Relaxed point defects in Ag2ZnSiO4 (Pc)

Each is one defect in a periodic cell, named by the atoms that it adds and removes. Nearby atoms may have rearranged, and its site needn't be the most stable one. Unless it was free, the lattice is the bulk crystal's, which may come from another functional.

One O vacancy (Ag16O31Si8Zn8), relaxed in r2SCAN:
63
Lattice="-5.3766 5.4561 6.9334 5.3766 5.4561 -6.9334 -5.5568 -5.4561 -6.9881" pbc="T T T"
O -1.216 1.595 -11.803
Ag -2.763 -1.049 -10.35
Zn -0.152 1.129 -10.222
Ag -2.307 1.982 -8.849
Si -0.082 3.775 -8.553
O -3.947 -1.589 -8.403
O -3.929 3.824 -8.391
O 1.523 3.886 -8.314
Ag -0.075 1.355 -7.493
O -0.914 4.413 -7.31
Zn -2.754 -0.972 -6.986
Ag -5.517 -4.308 -6.893
Ag -5.444 1.091 -6.867
Zn -2.848 4.455 -6.9
Zn 2.703 4.431 -6.845
O -3.161 0.905 -6.634
O -3.113 -2.128 -5.439
O -3.144 3.274 -5.39
O 2.296 3.252 -5.357
Ag -5.465 -1.659 -5.31
Si -2.743 1.688 -5.252
Ag -5.526 3.769 -5.241
Ag -0.071 3.758 -5.199
O -1.127 1.511 -5.057
O -6.695 1.444 -4.958
O -1.184 7.008 -4.876
O -3.571 1.097 -3.956
O -3.652 6.695 -3.87
O 1.94 6.665 -3.749
Zn -5.479 1.003 -3.495
Zn -0.08 1.045 -3.495
Ag -2.693 -1.074 -3.36
Ag -8.149 -1 -3.408
Ag -2.689 4.475 -3.42
Zn 0.024 6.528 -3.417
O -5.782 4.626 -3.094
O -5.814 -0.931 -3.03
O -0.361 4.641 -3.04
O -5.873 2.194 -1.981
O -0.437 2.204 -1.956
O -0.447 7.65 -1.896
Ag -2.772 1.597 -1.761
Ag -8.231 1.654 -1.775
Si -5.42 3.755 -1.744
Si 0.002 3.765 -1.7
Ag -2.733 7.093 -1.743
Si 0.015 9.205 -1.672
O -3.81 3.819 -1.471
O -6.2 4.404 -0.453
O -0.826 4.34 -0.408
O -0.778 9.798 -0.365
Zn -2.732 4.437 0.027
Ag -5.36 1.165 0.093
O -8.57 0.874 0.435
O -3.25 6.29 0.449
O -3.052 0.844 0.522
O -3.063 3.293 1.574
Ag -5.439 3.808 1.687
Si -8.159 1.745 1.766
Si -2.647 1.733 1.844
Si -2.741 7.118 1.778
O -3.536 6.588 3.106
O -5.745 4.613 3.919
